Relaxed structures from a DFT study of Y in place of Hf at the 180° domain wall on (100) in polar orthorhombic (Pca21) Hf0.5Zr0.5O2

They can include metastable forms and reference structures, such as a clean host or a free molecule. Learned potentials proposed many of the starting structures, and made any amorphous part.

The defect with the wall at one place (Hf31O128YZr32, charge -1), relaxed in r2SCAN+rVV10:
192
Lattice="5.0629 5.039 0 -5.0629 5.039 0 0.1845 -0.3159 42.0486" pbc="T T T"
O -1.255 3.9 0.135
O 3.808 3.899 0.135
O -3.835 6.128 0.502
O 1.228 6.128 0.502
Hf -0.18 2.437 1.15
Hf -0.18 7.476 1.15
Zr -2.666 4.778 1.469
Zr 2.397 4.778 1.469
O -1 5.873 2.134
O 4.063 5.873 2.134
O 1.119 3.39 2.496
O 1.119 8.429 2.497
O -1.409 3.428 2.74
O -1.409 8.467 2.741
O -3.469 5.775 3.221
O 1.594 5.775 3.221
Hf -0.16 4.765 3.779
Hf -0.16 9.804 3.779
Zr 2.39 2.391 4.094
Zr 2.39 7.43 4.094
O -0.877 1.383 4.697
O -0.877 6.422 4.697
O 1.121 3.764 5.134
O 1.121 8.803 5.135
O -1.393 3.762 5.353
O 3.67 3.762 5.353
O -3.397 6.444 5.868
O 1.666 6.444 5.868
Hf -0.142 2.398 6.407
Hf -0.142 7.437 6.406
Zr -2.665 4.75 6.727
Zr 2.397 4.75 6.727
O -0.838 5.746 7.294
O 4.225 5.746 7.293
O 1.14 3.364 7.769
O 1.14 8.402 7.769
O -1.379 3.369 7.972
O -1.379 8.408 7.972
O -3.38 5.714 8.495
O 1.683 5.714 8.495
Hf -0.123 4.716 9.033
Hf -0.123 9.755 9.033
Zr 2.41 2.372 9.356
Zr 2.41 7.411 9.356
O -0.835 1.354 9.915
O -0.835 6.392 9.915
O 1.147 3.736 10.394
O 1.147 8.775 10.394
O -1.365 3.721 10.606
O 3.698 3.722 10.605
O -3.38 6.408 11.093
O 1.682 6.408 11.093
Hf -0.113 2.348 11.662
Hf -0.112 7.387 11.662
Zr -2.646 4.727 11.987
Zr 2.416 4.726 11.986
O -0.866 5.73 12.559
O 4.196 5.73 12.559
O 1.166 3.338 13.007
O 1.167 8.377 13.006
O -1.347 3.331 13.245
O -1.348 8.369 13.244
O -3.485 5.761 13.654
O 1.578 5.761 13.654
Hf -0.067 4.658 14.292
Hf -0.066 9.696 14.291
Zr 2.431 2.323 14.613
Zr 2.432 7.361 14.613
O -1.227 5.992 15.248
O 3.837 5.992 15.249
O -3.723 3.787 15.628
O 1.34 3.788 15.631
O -1.154 3.53 15.873
O -1.154 8.569 15.872
O 1.402 1.319 16.236
O 1.403 6.357 16.236
Zr -2.247 4.992 16.927
Zr 2.818 4.991 16.927
Hf 0.256 2.655 17.244
Hf 0.255 7.691 17.243
O -1.402 1.563 17.83
O -1.403 6.601 17.831
O -3.53 3.988 18.254
O 1.533 3.99 18.26
O -0.98 3.976 18.495
O 4.083 3.977 18.492
O 1.05 1.583 18.927
O 1.048 6.621 18.928
Zr -2.232 2.595 19.553
Zr 2.831 2.596 19.553
Hf -4.768 4.972 19.872
Hf 0.295 4.971 19.876
O -1.506 5.945 20.394
O 3.555 5.943 20.392
O -3.515 3.596 20.887
O 1.548 3.593 20.902
O -0.961 3.587 21.108
O -0.963 8.623 21.1
O 1.01 0.936 21.576
O 1.014 5.969 21.58
Zr -2.234 4.943 22.181
Zr 2.836 4.943 22.18
Hf 0.298 2.602 22.512
Hf 0.296 7.635 22.504
O -1.517 1.615 22.986
O -1.518 6.647 22.998
O -3.517 3.955 23.508
O 1.555 3.962 23.547
O -0.97 3.959 23.733
O 4.101 3.968 23.706
O 1.009 1.573 24.215
O 0.984 6.618 24.229
Zr -2.235 2.588 24.8
Zr 2.854 2.579 24.807
Hf -4.776 4.942 25.126
Hf 0.315 4.903 25.155
O 3.549 5.947 25.622
O -1.484 5.934 25.669
O -3.474 3.616 26.111
O 1.544 3.461 26.181
O -1.008 8.654 26.29
O -0.954 3.553 26.374
O 1.062 5.798 26.835
O 0.942 0.846 26.903
Zr -2.258 4.893 27.444
Zr 2.829 4.902 27.424
Y 0.286 7.584 27.742
Hf 0.295 2.56 27.771
O -1.564 1.602 28.264
O -1.69 6.601 28.317
O 1.553 3.907 28.826
O -3.466 3.999 28.92
O -0.946 3.933 29.012
O 4.055 3.961 29.066
O 0.9 1.589 29.575
O 1.05 6.543 29.607
Zr -2.222 2.539 30.061
Zr 2.811 2.536 30.059
Hf -4.759 4.874 30.402
Hf 0.313 4.879 30.4
O -1.518 5.863 30.939
O 3.539 5.876 30.965
O -3.497 3.496 31.504
O 1.563 3.517 31.483
O -0.951 3.501 31.667
O -0.951 8.542 31.671
O 1.017 0.835 32.178
O 0.989 5.853 32.211
Zr -2.213 4.875 32.686
Zr 2.845 4.882 32.69
Hf 0.321 2.53 33.022
Hf 0.323 7.57 33.024
O -1.494 1.537 33.579
O -1.502 6.576 33.574
O -3.479 3.883 34.114
O 1.583 3.873 34.11
O -0.937 3.889 34.298
O 4.124 3.888 34.3
O 1.025 1.509 34.795
O 1.029 6.552 34.802
Zr -2.197 2.501 35.322
Zr 2.864 2.497 35.319
Hf -4.718 4.845 35.647
Hf 0.346 4.847 35.645
O -1.469 5.839 36.209
O 3.593 5.841 36.211
O -3.466 3.484 36.729
O 1.597 3.485 36.726
O -0.919 3.477 36.937
O -0.919 8.515 36.938
O 1.074 0.817 37.39
O 1.072 5.854 37.392
Zr -2.185 4.857 37.953
Zr 2.877 4.856 37.953
Hf 0.365 2.485 38.273
Hf 0.365 7.524 38.273
O -1.39 1.47 38.862
O -1.391 6.51 38.862
O -3.449 3.818 39.337
O 1.614 3.818 39.336
O -0.914 3.859 39.578
O 4.149 3.858 39.578
O 1.199 1.38 39.954
O 1.199 6.419 39.954
Zr -2.189 2.467 40.582
Zr 2.873 2.466 40.582
Hf -4.678 4.808 40.902
Hf 0.385 4.808 40.901
O -1.026 1.115 41.585
O -1.026 6.153 41.585
O 1.458 3.348 41.941
O 1.458 8.387 41.941

The defect with the wall at one place (Hf31O128YZr32, charge -1), relaxed in r2SCAN+rVV10:
192
Lattice="5.0629 5.039 0 -5.0629 5.039 0 0.1845 -0.3159 42.0486" pbc="T T T"
O -1.279 3.876 0.107
O 3.784 3.877 0.106
O -3.849 6.13 0.438
O 1.215 6.131 0.438
Hf -0.182 2.449 1.15
Hf -0.182 7.488 1.149
Zr -2.676 4.803 1.458
Zr 2.387 4.804 1.457
O -1.006 5.888 2.086
O 4.054 5.89 2.089
O 1.107 3.43 2.462
O 1.108 8.468 2.461
O -1.414 3.463 2.713
O -1.415 8.501 2.71
O -3.478 5.829 3.167
O 1.584 5.827 3.17
Hf -0.176 4.819 3.774
Hf -0.174 9.856 3.772
Zr 2.375 2.448 4.091
Zr 2.378 7.483 4.094
O -0.879 6.498 4.646
O -0.873 1.456 4.653
O 1.114 3.843 5.104
O 1.116 8.881 5.101
O -1.406 3.829 5.32
O 3.655 3.838 5.315
O -3.41 6.524 5.827
O 1.662 6.524 5.832
Hf -0.147 2.492 6.401
Hf -0.148 7.532 6.398
Zr -2.665 4.844 6.728
Zr 2.392 4.838 6.731
O -0.82 5.819 7.22
O 4.212 5.842 7.254
O 1.131 3.467 7.748
O 1.132 8.508 7.742
O -1.383 3.48 7.943
O -1.386 8.498 7.923
O -3.365 5.843 8.452
O 1.69 5.83 8.479
Hf -0.135 4.842 9.021
Hf 4.937 4.838 9.021
Zr 2.401 2.501 9.36
Zr 2.431 7.536 9.361
O -0.876 6.503 9.82
O -0.722 1.55 9.85
O -3.875 3.922 10.352
O 1.125 3.893 10.409
O 3.645 3.961 10.503
O -1.373 3.869 10.597
O 1.87 6.563 11.104
O -3.323 6.601 11.158
Hf -0.116 2.523 11.649
Y -0.105 7.545 11.679
Zr -2.649 4.864 11.996
Zr 2.439 4.855 11.977
O -0.765 0.808 12.52
O -0.884 5.76 12.587
O 1.133 3.517 13.049
O 1.186 8.618 13.132
O -1.366 3.423 13.238
O 3.652 3.577 13.307
O -3.368 5.908 13.803
O 1.664 5.897 13.755
Hf -0.136 4.866 14.266
Hf 4.954 4.904 14.293
Zr 2.414 2.552 14.62
Zr 2.389 7.583 14.613
O -0.824 1.541 15.201
O -0.801 6.586 15.188
O -3.924 3.932 15.719
O 1.147 3.922 15.692
O -1.379 3.928 15.866
O 3.693 3.921 15.905
O 1.705 1.582 16.444
O 1.706 6.615 16.433
Hf -0.122 2.564 16.905
Hf -0.119 7.598 16.912
Zr -2.655 4.906 17.241
Zr 2.414 4.905 17.241
O -0.814 0.884 17.828
O -0.817 5.916 17.823
O 1.139 3.546 18.32
O 1.14 8.581 18.327
O -1.372 3.544 18.499
O 3.692 3.547 18.512
O -3.349 5.891 19.059
O 1.711 5.894 19.057
Hf -0.119 4.922 19.536
Hf 4.944 4.923 19.54
Zr 2.413 2.571 19.866
Zr 2.412 7.61 19.865
O -0.81 1.574 20.452
O -0.809 6.612 20.45
O -3.913 3.955 20.943
O 1.15 3.955 20.94
O -1.367 3.954 21.127
O 3.696 3.953 21.131
O 1.707 1.612 21.673
O 1.707 6.651 21.672
Hf -0.11 2.6 22.167
Hf -0.11 7.638 22.167
Zr -2.645 4.942 22.489
Zr 2.418 4.942 22.49
O -0.823 0.927 23.081
O -0.823 5.965 23.081
O 1.151 3.584 23.558
O 1.151 8.623 23.559
O -1.359 3.592 23.765
O 3.704 3.592 23.767
O -3.369 5.943 24.266
O 1.694 5.944 24.266
Hf -0.107 4.97 24.797
Hf 4.956 4.97 24.797
Zr -2.644 2.594 25.119
Zr 2.419 2.593 25.119
O -0.862 1.583 25.731
O -0.862 6.621 25.731
O -3.895 3.976 26.168
O 1.168 3.976 26.168
O -1.346 3.987 26.405
O 3.717 3.987 26.406
O 1.587 1.561 26.827
O 1.587 6.599 26.827
Hf -0.068 2.654 27.428
Hf -0.068 7.693 27.428
Zr -2.63 4.992 27.745
Zr 2.433 4.992 27.745
O -1.216 1.318 28.422
O -1.217 6.357 28.422
O 1.34 3.531 28.788
O 1.34 8.57 28.788
O -1.154 3.785 29.035
O 3.909 3.785 29.035
O -3.653 5.995 29.407
O 1.41 5.995 29.407
Zr -2.246 2.323 30.06
Zr -2.246 7.362 30.06
Hf 0.253 4.66 30.377
Hf 0.253 9.699 30.377
O -1.393 5.763 31.006
O 3.67 5.763 31.006
O 1.531 3.331 31.414
O 1.531 8.37 31.414
O -0.983 3.343 31.66
O -0.983 8.382 31.661
O 1.056 0.696 32.093
O 1.056 5.735 32.093
Zr -2.233 4.728 32.688
Zr 2.83 4.728 32.688
Hf 0.297 2.346 33.007
Hf 0.297 7.385 33.007
O -1.492 6.403 33.572
O 3.571 6.403 33.572
O -3.517 3.721 34.05
O 1.546 3.721 34.05
O -0.966 3.731 34.279
O 4.097 3.731 34.279
O 1.031 1.346 34.733
O 1.031 6.385 34.733
Zr -2.229 2.373 35.322
Zr -2.229 7.411 35.322
Hf -4.756 4.718 35.636
Hf 0.307 4.718 35.636
O -1.481 5.73 36.181
O 3.582 5.73 36.181
O -3.501 3.377 36.681
O 1.562 3.377 36.681
O -0.958 3.375 36.915
O -0.958 8.414 36.915
O 1.051 0.728 37.337
O 1.051 5.767 37.337
Zr -2.217 4.768 37.955
Zr 2.846 4.768 37.955
Hf 0.332 2.387 38.266
Hf 0.332 7.426 38.265
O -1.419 1.381 38.834
O -1.419 6.42 38.833
O -3.491 3.744 39.293
O 1.572 3.744 39.293
O -0.949 3.777 39.553
O 4.114 3.777 39.552
O 1.179 1.308 39.901
O 1.179 6.346 39.901
Zr -2.233 2.41 40.588
Zr 2.83 2.41 40.588
Hf -4.722 4.766 40.89
Hf 0.341 4.766 40.89
O -1.041 1.091 41.553
O -1.042 6.13 41.553
O 1.438 3.336 41.904
O 1.438 8.375 41.903

The defect with the wall at one place (Hf31O128YZr32, charge -1), relaxed in r2SCAN+rVV10:
192
Lattice="5.0629 5.039 0 -5.0629 5.039 0 0.1845 -0.3159 42.0486" pbc="T T T"
O -1.254 3.898 0.125
O 3.809 3.898 0.125
O -3.834 6.13 0.487
O 1.229 6.13 0.487
Hf -0.18 2.437 1.149
Hf -0.18 7.476 1.149
Zr -2.667 4.778 1.467
Zr 2.396 4.778 1.467
O -0.999 5.872 2.119
O 4.063 5.872 2.119
O 1.118 3.39 2.485
O 1.118 8.429 2.485
O -1.409 3.429 2.731
O -1.409 8.468 2.731
O -3.471 5.776 3.207
O 1.592 5.776 3.207
Hf -0.161 4.764 3.779
Hf -0.161 9.803 3.779
Zr 2.389 2.39 4.094
Zr 2.389 7.429 4.094
O -0.877 1.384 4.683
O -0.877 6.423 4.683
O 1.121 3.765 5.124
O 1.122 8.804 5.124
O -1.393 3.76 5.343
O 3.669 3.76 5.343
O -3.398 6.443 5.854
O 1.665 6.443 5.854
Hf -0.143 2.398 6.406
Hf -0.143 7.436 6.406
Zr -2.665 4.75 6.728
Zr 2.397 4.75 6.728
O -0.838 5.744 7.28
O 4.225 5.744 7.28
O 1.14 3.361 7.76
O 1.14 8.4 7.759
O -1.379 3.37 7.963
O -1.379 8.408 7.962
O -3.381 5.715 8.482
O 1.682 5.714 8.482
Hf -0.124 4.714 9.033
Hf -0.123 9.753 9.033
Zr 2.41 2.371 9.356
Zr 2.41 7.409 9.357
O -0.833 1.355 9.902
O -0.835 6.392 9.902
O 1.146 3.737 10.386
O 1.147 8.776 10.384
O -1.365 3.719 10.598
O 3.697 3.72 10.596
O -3.381 6.407 11.081
O 1.681 6.405 11.08
Hf -0.114 2.348 11.663
Hf -0.114 7.386 11.662
Zr -2.647 4.727 11.988
Zr 2.415 4.725 11.989
O -0.866 5.728 12.547
O 4.194 5.729 12.546
O 1.165 3.335 13.002
O 1.166 8.374 12.994
O -1.348 3.331 13.239
O -1.35 8.367 13.234
O -3.487 5.761 13.641
O 1.575 5.76 13.643
Hf -0.067 4.655 14.296
Hf -0.067 9.69 14.29
Zr 2.427 2.321 14.617
Zr 2.432 7.358 14.614
O -1.229 5.991 15.239
O 3.835 5.986 15.236
O -3.725 3.784 15.612
O 1.338 3.788 15.629
O -1.154 3.528 15.869
O -1.157 8.562 15.86
O 1.395 1.318 16.226
O 1.402 6.353 16.226
Zr -2.252 4.989 16.928
Zr 2.821 4.989 16.925
Hf 0.253 7.682 17.242
Hf 0.258 2.654 17.255
O -1.398 1.559 17.82
O -1.408 6.595 17.83
O -3.539 3.986 18.223
O 1.534 3.996 18.265
O -0.989 3.976 18.497
O 4.084 3.985 18.467
O 1.061 1.579 18.923
O 1.036 6.622 18.931
Zr -2.247 2.608 19.548
Zr 2.846 2.604 19.555
Hf 0.3 4.948 19.897
Hf -4.792 4.991 19.866
O 3.57 6.001 20.405
O -1.462 5.99 20.453
O -3.491 3.659 20.84
O 1.525 3.503 20.911
O -1.023 8.697 21.043
O -0.97 3.597 21.131
O 0.95 0.894 21.636
O 1.077 5.854 21.558
Zr -2.274 4.928 22.194
Zr 2.819 4.937 22.174
Hf 0.277 2.596 22.517
Y 0.264 7.615 22.484
O -1.568 1.631 23.023
O -1.699 6.63 23.076
O 1.533 3.94 23.567
O -3.485 4.029 23.663
O -0.964 3.966 23.762
O 4.037 3.995 23.814
O 0.887 1.62 24.32
O 1.036 6.573 24.348
Zr -2.24 2.573 24.808
Zr 2.794 2.57 24.807
Hf -4.777 4.909 25.147
Hf 0.293 4.914 25.148
O -1.536 5.897 25.69
O 3.52 5.909 25.713
O 1.543 3.552 26.23
O -3.517 3.532 26.251
O -0.971 3.534 26.412
O -0.971 8.575 26.415
O 0.995 0.869 26.928
O 0.967 5.888 26.96
Zr -2.232 4.909 27.433
Zr 2.826 4.915 27.435
Hf 0.3 2.566 27.769
Hf 0.301 7.606 27.772
O -1.522 1.577 28.322
O -1.53 6.616 28.316
O -3.5 3.918 28.866
O 1.562 3.91 28.861
O -0.957 3.928 29.035
O 4.105 3.927 29.038
O 0.991 1.549 29.552
O 0.994 6.591 29.559
Zr -2.219 2.535 30.064
Zr 2.843 2.532 30.061
Hf -4.745 4.88 30.396
Hf 0.319 4.881 30.395
O -1.516 5.857 30.938
O 3.547 5.859 30.94
O -3.491 3.511 31.485
O 1.571 3.511 31.482
O -0.942 3.501 31.659
O -0.943 8.539 31.66
O 1.015 0.833 32.171
O 1.013 5.87 32.173
Zr -2.208 4.875 32.689
Zr 2.854 4.875 32.688
Hf 0.33 2.531 33.021
Hf 0.33 7.57 33.022
O -1.491 1.537 33.562
O -1.492 6.576 33.562
O -3.475 3.88 34.102
O 1.588 3.88 34.101
O -0.932 3.887 34.289
O 4.13 3.887 34.289
O 1.034 1.509 34.782
O 1.034 6.548 34.783
Zr -2.192 2.498 35.319
Zr 2.87 2.498 35.319
Hf -4.714 4.847 35.645
Hf 0.349 4.847 35.644
O -1.464 5.84 36.196
O 3.598 5.84 36.196
O -3.462 3.483 36.715
O 1.601 3.483 36.715
O -0.915 3.479 36.927
O -0.915 8.518 36.927
O 1.079 0.819 37.375
O 1.079 5.857 37.375
Zr -2.183 4.856 37.953
Zr 2.88 4.856 37.953
Hf 0.368 2.483 38.271
Hf 0.368 7.522 38.271
O -1.387 1.471 38.847
O -1.387 6.51 38.847
O -3.447 3.818 39.324
O 1.616 3.818 39.324
O -0.911 3.857 39.568
O 4.151 3.857 39.568
O 1.204 1.377 39.938
O 1.204 6.416 39.938
Zr -2.189 2.467 40.581
Zr 2.874 2.467 40.581
Hf -4.676 4.809 40.9
Hf 0.386 4.809 40.9
O -1.025 1.115 41.569
O -1.025 6.154 41.569
O 1.46 3.348 41.929
O 1.46 8.387 41.929

The defect with the wall at one place (Hf31O128YZr32, charge -1), relaxed in r2SCAN+rVV10:
192
Lattice="5.0629 5.039 0 -5.0629 5.039 0 0.1845 -0.3159 42.0486" pbc="T T T"
O -1.263 3.892 0.127
O 3.8 3.892 0.127
O -3.841 6.139 0.474
O 1.221 6.139 0.474
Hf -0.168 2.461 1.153
Hf -0.168 7.5 1.153
Zr -2.659 4.815 1.459
Zr 2.404 4.815 1.459
O -1 5.911 2.119
O 4.062 5.91 2.119
O 1.118 3.447 2.483
O 1.118 8.486 2.483
O -1.403 3.478 2.734
O -1.403 8.517 2.734
O -3.467 5.842 3.198
O 1.596 5.842 3.198
Hf -0.164 4.837 3.776
Hf 4.899 4.837 3.776
Zr 2.386 2.461 4.093
Zr 2.386 7.5 4.093
O -0.871 1.469 4.68
O -0.871 6.508 4.68
O 1.124 3.856 5.123
O 1.124 8.895 5.123
O -1.398 3.853 5.34
O 3.665 3.854 5.34
O -3.401 6.542 5.857
O 1.662 6.542 5.857
Hf -0.142 2.51 6.403
Hf -0.142 7.549 6.403
Zr -2.663 4.854 6.727
Zr 2.399 4.854 6.727
O -0.839 0.822 7.274
O -0.839 5.861 7.274
O 1.134 3.487 7.762
O 1.134 8.526 7.762
O -1.381 3.494 7.957
O -1.381 8.533 7.957
O -3.37 5.846 8.487
O 1.692 5.846 8.487
Hf -0.131 4.866 9.027
Hf 4.932 4.866 9.027
Zr 2.406 2.513 9.357
Zr 2.406 7.551 9.357
O -0.819 1.524 9.89
O -0.82 6.562 9.89
O -3.917 3.906 10.386
O 1.145 3.906 10.388
O -1.373 3.894 10.579
O 3.69 3.895 10.577
O -3.367 6.593 11.107
O 1.696 6.592 11.105
Hf -0.116 2.551 11.657
Hf -0.116 7.591 11.656
Zr -2.646 4.893 11.982
Zr 2.416 4.891 11.982
O -0.825 0.868 12.516
O -0.821 5.906 12.516
O 1.152 3.524 13.011
O 1.153 8.564 13.006
O -1.359 3.545 13.215
O 3.702 3.541 13.212
O -3.372 5.896 13.703
O 1.691 5.894 13.701
Hf -0.108 4.916 14.285
Hf 4.953 4.917 14.284
Zr 2.418 2.54 14.615
Zr 2.422 7.577 14.612
O -0.853 1.543 15.161
O -0.863 6.574 15.162
O -3.891 3.932 15.611
O 1.169 3.932 15.624
O 3.716 3.938 15.846
O -1.345 3.937 15.86
O 1.582 1.507 16.274
O 1.586 6.545 16.259
Hf -0.064 2.617 16.919
Hf -0.063 7.654 16.906
Zr -2.626 4.945 17.244
Zr 2.432 4.945 17.244
O -1.207 1.268 17.856
O -1.21 6.313 17.863
O 1.333 8.516 18.22
O 1.344 3.467 18.252
O -1.159 3.74 18.499
O 3.911 3.749 18.466
O 1.412 5.934 18.847
O -3.616 5.933 18.881
Zr -2.253 2.28 19.55
Zr -2.211 7.317 19.553
Hf 0.277 4.578 19.894
Hf 0.243 9.672 19.858
O -1.33 5.755 20.517
O 3.7 5.771 20.464
O 1.561 8.365 20.825
O 1.506 3.165 20.884
O -0.983 3.307 21.149
O -1.037 8.404 21.054
O 1.141 5.568 21.501
O -4.068 5.629 21.62
Zr -2.277 4.645 22.193
Zr 2.832 4.661 22.176
Hf 0.276 2.279 22.508
Y 0.253 7.287 22.468
O 3.513 6.37 23.049
O -1.689 6.326 23.107
O 1.53 3.653 23.541
O -3.492 3.738 23.649
O -0.961 3.679 23.769
O -1.021 8.745 23.817
O 0.9 1.34 24.313
O 1.051 6.287 24.332
Zr -2.245 2.318 24.811
Zr -2.274 7.351 24.809
Hf 0.284 4.649 25.143
Hf 0.281 9.68 25.143
O -1.527 5.652 25.697
O 3.53 5.662 25.715
O 1.539 3.314 26.225
O 1.542 8.331 26.249
O -0.98 3.293 26.418
O -0.979 8.334 26.421
O -4.071 5.678 26.925
O 0.964 5.66 26.954
Zr -2.235 4.689 27.434
Zr 2.823 4.696 27.434
Hf 0.296 2.337 27.769
Hf 0.297 7.378 27.772
O -1.539 6.402 28.322
O 3.532 6.402 28.326
O -3.511 3.713 28.864
O 1.551 3.704 28.858
O -0.962 3.724 29.036
O -0.964 8.762 29.038
O 0.988 1.351 29.553
O 0.992 6.393 29.56
Zr -2.229 2.351 30.064
Zr -2.231 7.388 30.061
Hf -4.756 4.689 30.396
Hf 0.308 4.69 30.394
O -1.518 5.682 30.939
O 3.544 5.684 30.941
O 1.565 3.344 31.483
O 1.566 8.383 31.486
O -0.954 3.334 31.662
O -0.954 8.372 31.663
O 1.002 0.674 32.17
O 1 5.71 32.172
Zr -2.216 4.728 32.689
Zr 2.847 4.728 32.689
Hf 0.322 2.377 33.021
Hf 0.322 7.416 33.021
O -1.506 1.398 33.565
O -1.507 6.437 33.565
O -3.49 3.749 34.101
O 1.573 3.748 34.1
O -0.942 3.756 34.289
O 4.121 3.756 34.289
O 1.026 1.384 34.783
O 1.027 6.423 34.784
Zr -2.208 2.388 35.319
Zr -2.208 7.426 35.319
Hf -4.729 4.73 35.645
Hf 0.334 4.73 35.645
O -1.472 5.738 36.197
O 3.591 5.738 36.197
O -3.473 3.388 36.716
O 1.59 3.388 36.715
O -0.931 3.384 36.93
O -0.931 8.423 36.93
O 1.062 0.731 37.377
O 1.061 5.77 37.377
Zr -2.193 4.78 37.953
Zr 2.869 4.78 37.953
Hf 0.356 2.405 38.271
Hf 0.356 7.444 38.271
O -1.404 1.399 38.858
O -1.404 6.438 38.857
O -3.468 3.764 39.32
O 1.595 3.764 39.32
O -0.926 3.796 39.57
O 4.136 3.796 39.57
O 1.191 1.333 39.938
O 1.191 6.372 39.938
Zr -2.21 2.426 40.587
Zr 2.852 2.426 40.587
Hf -4.703 4.78 40.895
Hf 0.36 4.78 40.895
O -1.032 1.101 41.583
O -1.032 6.14 41.583
O 1.455 3.349 41.926
O 1.455 8.388 41.926

The defect with the wall at one place (Hf31O128YZr32, charge -1), relaxed in r2SCAN+rVV10:
192
Lattice="5.0629 5.039 0 -5.0629 5.039 0 0.1845 -0.3159 42.0486" pbc="T T T"
O -1.267 3.895 0.125
O 3.796 3.895 0.125
O -3.845 6.128 0.486
O 1.217 6.128 0.486
Hf -0.189 2.437 1.149
Hf -0.189 7.476 1.149
Zr -2.676 4.78 1.466
Zr 2.387 4.78 1.466
O -1.008 5.873 2.12
O 4.055 5.873 2.12
O 1.109 3.394 2.485
O 1.11 8.432 2.485
O -1.417 3.431 2.731
O -1.417 8.47 2.731
O -3.477 5.78 3.208
O 1.586 5.78 3.208
Hf -0.168 4.768 3.777
Hf -0.168 9.807 3.777
Zr 2.383 2.395 4.094
Zr 2.383 7.434 4.094
O -0.879 1.393 4.683
O -0.879 6.432 4.683
O 1.116 3.772 5.126
O 1.116 8.811 5.126
O -1.399 3.769 5.341
O 3.664 3.769 5.341
O -3.398 6.452 5.86
O 1.665 6.452 5.86
Hf -0.146 2.408 6.405
Hf -0.146 7.447 6.405
Zr -2.667 4.757 6.729
Zr 2.396 4.757 6.728
O -0.833 5.749 7.276
O 4.23 5.749 7.276
O 1.136 3.371 7.764
O 1.136 8.41 7.764
O -1.383 3.377 7.956
O -1.383 8.415 7.956
O -3.369 5.721 8.494
O 1.694 5.721 8.494
Hf -0.125 4.728 9.029
Hf -0.125 9.767 9.029
Zr 2.413 2.382 9.36
Zr 2.414 7.421 9.36
O -0.812 1.384 9.889
O -0.813 6.422 9.89
O 1.149 3.756 10.393
O 1.149 8.795 10.392
O -1.365 3.746 10.578
O 3.698 3.747 10.576
O -3.347 6.438 11.115
O 1.716 6.438 11.114
Hf -0.111 2.38 11.656
Hf -0.11 7.419 11.655
Zr -2.636 4.73 11.988
Zr 2.426 4.729 11.988
O -0.795 5.72 12.512
O 4.266 5.72 12.512
O 1.167 3.337 13.014
O 1.167 8.376 13.013
O -1.35 3.353 13.204
O -1.351 8.388 13.2
O -3.342 5.693 13.73
O 1.72 5.693 13.73
Hf -0.092 4.696 14.286
Hf -0.092 9.735 14.285
Zr 2.44 2.352 14.613
Zr 2.443 7.392 14.616
O -0.793 1.344 15.145
O -0.803 6.375 15.147
O 1.18 3.725 15.634
O 1.184 8.768 15.63
O -1.33 3.707 15.849
O 3.734 3.709 15.83
O -3.345 6.397 16.334
O 1.713 6.389 16.321
Hf -0.078 2.344 16.924
Hf -0.079 7.383 16.912
Zr 2.446 4.704 17.237
Zr -2.608 4.716 17.251
O -0.83 5.735 17.818
O 4.226 5.727 17.801
O 1.198 3.325 18.25
O 1.204 8.359 18.231
O -1.302 3.346 18.5
O -1.318 8.352 18.466
O -3.437 5.742 18.9
O 1.637 5.729 18.876
Hf -0.049 9.69 19.544
Hf -0.034 4.681 19.573
Zr 2.452 2.31 19.872
Zr 2.485 7.336 19.864
O -1.09 1.025 20.526
O -1.155 6.035 20.571
O -3.701 3.766 20.826
O 1.293 3.706 20.873
O 3.828 3.597 21.046
O -1.169 3.542 21.147
O 1.487 6.245 21.373
O 1.427 1.282 21.506
Zr -2.315 4.913 22.206
Zr 2.778 4.946 22.183
Y 0.172 7.568 22.438
Hf 0.206 2.575 22.471
O -1.45 1.514 23.113
O -1.556 6.477 23.217
O 1.497 3.9 23.496
O -3.529 3.98 23.609
O -0.989 3.897 23.789
O 4.005 3.94 23.824
O 0.941 1.552 24.252
O 1.092 6.487 24.26
Zr -2.265 2.534 24.805
Zr 2.768 2.527 24.8
Hf -4.807 4.89 25.124
Hf 0.252 4.904 25.131
O -1.523 5.893 25.74
O 3.536 5.902 25.733
O -3.555 3.519 26.218
O 1.501 3.546 26.197
O -1.008 3.514 26.423
O -1.007 8.556 26.422
O 0.991 0.865 26.9
O 0.97 5.894 26.924
Zr -2.262 4.888 27.434
Zr 2.797 4.895 27.428
Hf 0.268 2.542 27.757
Hf 0.267 7.584 27.762
O -1.538 1.546 28.328
O -1.542 6.585 28.33
O 1.528 3.884 28.844
O -3.536 3.889 28.853
O -0.989 3.904 29.04
O 4.072 3.905 29.041
O 0.972 1.52 29.54
O 0.976 6.561 29.547
Zr -2.248 2.511 30.06
Zr 2.813 2.511 30.057
Hf -4.775 4.859 30.391
Hf 0.289 4.861 30.39
O -1.537 5.842 30.942
O 3.525 5.843 30.942
O -3.52 3.495 31.478
O 1.542 3.496 31.475
O -0.971 3.483 31.661
O -0.972 8.521 31.661
O 0.991 0.819 32.165
O 0.989 5.856 32.167
Zr -2.235 4.859 32.686
Zr 2.827 4.859 32.686
Hf 0.304 2.514 33.018
Hf 0.304 7.553 33.018
O -1.515 1.519 33.563
O -1.515 6.559 33.563
O -3.501 3.864 34.098
O 1.562 3.863 34.098
O -0.957 3.872 34.289
O 4.105 3.872 34.29
O 1.012 1.493 34.78
O 1.012 6.532 34.78
Zr -2.216 2.484 35.318
Zr 2.846 2.484 35.318
Hf -4.737 4.833 35.643
Hf 0.326 4.833 35.643
O -1.485 5.828 36.197
O 3.578 5.828 36.197
O -3.484 3.473 36.714
O 1.579 3.473 36.713
O -0.937 3.468 36.928
O -0.937 8.506 36.928
O 1.058 0.808 37.374
O 1.058 5.847 37.374
Zr -2.203 4.847 37.952
Zr 2.86 4.847 37.952
Hf 0.349 2.474 38.27
Hf 0.349 7.513 38.27
O -1.405 1.461 38.849
O -1.405 6.5 38.849
O -3.465 3.809 39.324
O 1.598 3.809 39.324
O -0.929 3.849 39.569
O 4.134 3.849 39.569
O 1.187 1.37 39.938
O 1.187 6.409 39.938
Zr -2.206 2.46 40.581
Zr 2.857 2.46 40.581
Hf -4.693 4.803 40.899
Hf 0.37 4.803 40.899
O -1.038 1.112 41.572
O -1.038 6.151 41.572
O 1.446 3.346 41.929
O 1.446 8.384 41.929
